Relaxed structures: P63/mmc C(0001) on I41/a CaZnF4(101)

12 cells of C(0001) on 2 of CaZnF4(101), with [5-4-10] along [11-1]; the film is strained by +3.7% and −2.4% in the plane and +0.3% along its normal. The learned potential PET-MAD placed the film on the substrate, for up to three pairs of terminations. DFT then relaxed up to 6 Å on each side of the interface, with the rest of the substrate held and the rest of the film rigid, and the same atoms of each slab alone.

The strained slab of P63/mmc C(0001) alone (C96), relaxed in r2SCAN+rVV10:
96
Lattice="-2.6197 6.0564 0 -7.8591 -6.0564 0 0 0 24" pbc="T T F"
C -7.398 -4.54 6.925
C -6.008 -4.367 6.923
C -8.191 -3.356 6.923
C -5.434 -3.027 6.922
C -4.044 -2.855 6.924
C -7.616 -2.016 6.922
C -6.226 -1.842 6.923
C -3.467 -1.515 6.924
C -2.078 -1.341 6.921
C -9.797 -1.009 6.922
C -8.408 -0.831 6.924
C -5.647 -0.504 6.923
C -4.258 -0.33 6.922
C -1.5 -0.002 6.921
C -0.111 0.175 6.924
C -7.83 0.508 6.924
C -6.441 0.68 6.921
C -3.682 1.01 6.922
C -2.293 1.183 6.923
C -5.866 2.02 6.923
C -4.476 2.193 6.925
C -1.72 2.523 6.924
C -3.902 3.533 6.924
C -2.513 3.708 6.921
C -7.41 -4.575 10.324
C -6.832 -3.237 10.323
C -5.441 -3.065 10.326
C -9.018 -2.226 10.325
C -7.628 -2.055 10.326
C -4.869 -1.723 10.324
C -3.481 -1.55 10.325
C -9.812 -1.043 10.326
C -7.055 -0.715 10.324
C -5.665 -0.541 10.326
C -2.903 -0.211 10.324
C -1.512 -0.036 10.325
C -9.236 0.297 10.323
C -7.846 0.47 10.325
C -5.084 0.797 10.323
C -3.695 0.973 10.325
C -0.939 1.305 10.324
C -7.267 1.808 10.323
C -5.878 1.982 10.325
C -3.121 2.313 10.323
C -1.732 2.489 10.325
C -5.306 3.324 10.323
C -3.916 3.496 10.325
C -3.341 4.835 10.325
C -7.388 -4.532 13.729
C -5.998 -4.359 13.729
C -8.181 -3.349 13.729
C -5.423 -3.018 13.729
C -4.033 -2.845 13.729
C -7.606 -2.009 13.729
C -6.216 -1.835 13.729
C -3.458 -1.504 13.729
C -2.068 -1.331 13.729
C -9.789 -0.999 13.729
C -8.399 -0.826 13.729
C -5.641 -0.495 13.729
C -4.251 -0.321 13.729
C -1.493 0.01 13.729
C -0.103 0.183 13.729
C -7.824 0.515 13.729
C -6.434 0.688 13.729
C -3.676 1.019 13.729
C -2.287 1.193 13.729
C -5.859 2.029 13.729
C -4.47 2.202 13.729
C -1.712 2.534 13.729
C -3.895 3.543 13.729
C -2.505 3.716 13.729
C -7.445 -4.565 17.274
C -6.87 -3.225 17.274
C -5.48 -3.051 17.274
C -9.054 -2.215 17.274
C -7.663 -2.042 17.274
C -4.906 -1.71 17.274
C -3.516 -1.537 17.274
C -9.847 -1.032 17.274
C -7.089 -0.701 17.274
C -5.699 -0.527 17.274
C -2.941 -0.196 17.274
C -1.551 -0.023 17.274
C -9.272 0.308 17.274
C -7.882 0.482 17.274
C -5.124 0.813 17.274
C -3.734 0.987 17.274
C -0.976 1.318 17.274
C -7.307 1.822 17.274
C -5.917 1.996 17.274
C -3.159 2.327 17.274
C -1.769 2.501 17.274
C -5.342 3.337 17.274
C -3.952 3.51 17.274
C -3.377 4.851 17.274

The interface (C96Ca16F64Zn16), relaxed in r2SCAN+rVV10:
192
Lattice="-2.6197 6.0564 0 -7.8591 -6.0564 0 0 0 44.8" pbc="T T F"
F -9.734 -1.059 6.797
F -4.494 -1.059 6.797
Ca -8.296 0.522 7.343
Ca -3.056 0.522 7.343
F -6.679 -3.491 7.532
F -4.059 2.566 7.532
F -6.733 2.09 7.727
F -1.494 2.09 7.727
Zn -5.397 -2.129 8.125
Zn -2.777 3.927 8.125
F -6.886 -0.798 8.435
F -1.647 -0.798 8.435
Zn -8.048 -4.041 9.181
F -9.402 0.466 9.188
F -4.162 0.466 9.188
Zn -5.428 2.015 9.181
F -4.29 -2.209 9.739
F -1.671 3.847 9.739
F -6.936 -2.844 10.225
F -4.316 3.213 10.225
F -6.647 1.248 10.531
F -1.407 1.248 10.531
Ca -7.887 -0.725 10.602
Ca -2.647 -0.725 10.602
Ca -5.242 -3.218 11.749
Ca -2.622 2.838 11.749
F -9.025 0.855 11.78
F -3.786 0.855 11.78
F -6.194 -1.093 12.142
F -3.575 4.963 12.142
F -8.814 -1.754 12.459
F -3.575 -1.754 12.459
Zn -7.859 -5.666 12.926
Zn -5.239 0.39 12.926
F -6.588 1.704 13.355
F -1.348 1.704 13.355
F -6.511 -3.384 13.678
F -3.891 2.672 13.678
Zn -7.859 -2.071 14.107
Zn -5.239 3.985 14.107
F -9.524 0.074 14.573
F -4.285 0.074 14.573
F -6.904 -0.588 14.89
F -1.665 -0.588 14.89
Ca -7.859 1.524 15.288
Ca -2.62 1.524 15.288
F -9.208 -2.558 15.399
F -3.968 -2.558 15.399
F -6.511 -2.912 16.357
F -3.891 3.144 16.357
Ca -5.239 -0.938 16.468
Ca -2.62 5.118 16.468
F -6.194 1.173 16.866
F -0.955 1.173 16.866
F -8.814 0.512 17.183
F -3.575 0.512 17.183
Zn -7.859 -3.4 17.649
Zn -5.239 2.657 17.649
F -9.208 -2.086 18.079
F -3.968 -2.086 18.079
F -6.511 -1.118 18.401
F -3.891 4.938 18.401
Zn -7.859 0.195 18.831
Zn -2.62 0.195 18.831
F -6.904 -3.716 19.297
F -4.285 2.34 19.297
F -6.904 1.679 19.614
F -1.665 1.679 19.614
Ca -5.247 -2.255 19.997
F -9.313 -0.282 19.97
F -4.069 -0.282 19.977
Ca -2.629 3.8 19.998
Ca -7.83 -4.769 21.16
F -6.493 -0.661 21.169
F -1.255 -0.663 21.175
Ca -5.211 1.288 21.166
F -8.882 -2.65 21.642
F -3.644 -2.645 21.651
F -6.243 -3.238 21.964
F -3.621 2.813 21.966
F -8.933 0.091 22.54
Zn -7.639 -1.428 22.575
Zn -2.404 -1.419 22.584
F -3.704 0.093 22.553
F -6.169 1.368 23.323
F -0.93 1.355 23.312
Zn -4.96 -3.245 23.479
Zn -2.34 2.798 23.48
F -6.241 -1.475 23.944
F -3.623 4.572 23.951
F -8.921 -1.948 24.262
F -3.684 -1.937 24.273
Ca -9.969 0.098 24.435
Ca -4.736 0.108 24.456
F -5.95 -4.291 24.762
F -3.308 1.751 24.777
C -7.529 -5.239 27.419
C -8.323 -4.053 27.404
C -5.563 -3.724 27.431
C -7.746 -2.715 27.403
C -6.358 -2.544 27.414
C -3.598 -2.212 27.411
C -8.539 -1.532 27.407
C -5.784 -1.204 27.405
C -4.393 -1.03 27.411
C -1.638 -0.697 27.402
C -7.966 -0.192 27.418
C -6.575 -0.018 27.402
C -3.817 0.313 27.417
C -2.427 0.487 27.41
C -8.758 0.992 27.436
C -6.003 1.325 27.407
C -4.612 1.498 27.414
C -1.852 1.827 27.407
C -6.796 2.509 27.416
C -4.035 2.837 27.413
C -2.648 3.009 27.41
C -4.829 4.018 27.406
C -2.07 4.345 27.409
C -2.865 5.53 27.407
C -7.539 -5.279 30.782
C -6.963 -3.94 30.782
C -5.574 -3.767 30.783
C -9.146 -2.931 30.781
C -7.757 -2.757 30.781
C -5.001 -2.426 30.783
C -3.611 -2.251 30.782
C -7.183 -1.416 30.783
C -5.794 -1.242 30.783
C -3.034 -0.912 30.78
C -1.644 -0.738 30.78
C -9.366 -0.407 30.783
C -7.976 -0.232 30.782
C -5.216 0.097 30.78
C -3.827 0.272 30.781
C -1.069 0.602 30.782
C -7.399 1.107 30.783
C -6.01 1.281 30.782
C -3.253 1.612 30.782
C -1.863 1.786 30.782
C -5.437 2.622 30.782
C -4.047 2.795 30.782
C -3.47 4.134 30.781
C -2.081 4.309 30.78
C -7.561 -5.219 34.148
C -8.354 -4.036 34.148
C -5.596 -3.705 34.148
C -7.779 -2.695 34.148
C -6.389 -2.522 34.148
C -3.631 -2.191 34.148
C -8.572 -1.513 34.148
C -5.814 -1.181 34.148
C -4.424 -1.008 34.148
C -1.666 -0.677 34.148
C -7.997 -0.172 34.148
C -6.607 0.001 34.148
C -3.849 0.333 34.148
C -2.459 0.506 34.148
C -8.79 1.011 34.148
C -6.032 1.342 34.148
C -4.643 1.515 34.148
C -1.884 1.847 34.148
C -6.826 2.525 34.148
C -4.068 2.856 34.148
C -2.678 3.03 34.148
C -4.861 4.039 34.148
C -2.103 4.37 34.148
C -2.896 5.553 34.148
C -7.618 -5.252 37.693
C -7.043 -3.911 37.693
C -5.653 -3.738 37.693
C -7.836 -2.728 37.693
C -5.079 -2.397 37.693
C -3.689 -2.224 37.693
C -7.262 -1.388 37.693
C -5.872 -1.214 37.693
C -3.114 -0.883 37.693
C -1.724 -0.709 37.693
C -9.445 -0.378 37.693
C -8.055 -0.205 37.693
C -5.297 0.126 37.693
C -3.907 0.3 37.693
C -1.149 0.631 37.693
C -7.48 1.136 37.693
C -6.09 1.309 37.693
C -3.332 1.641 37.693
C -1.942 1.814 37.693
C -5.515 2.65 37.693
C -4.125 2.823 37.693
C -1.367 3.155 37.693
C -3.55 4.164 37.693
C -2.16 4.338 37.693
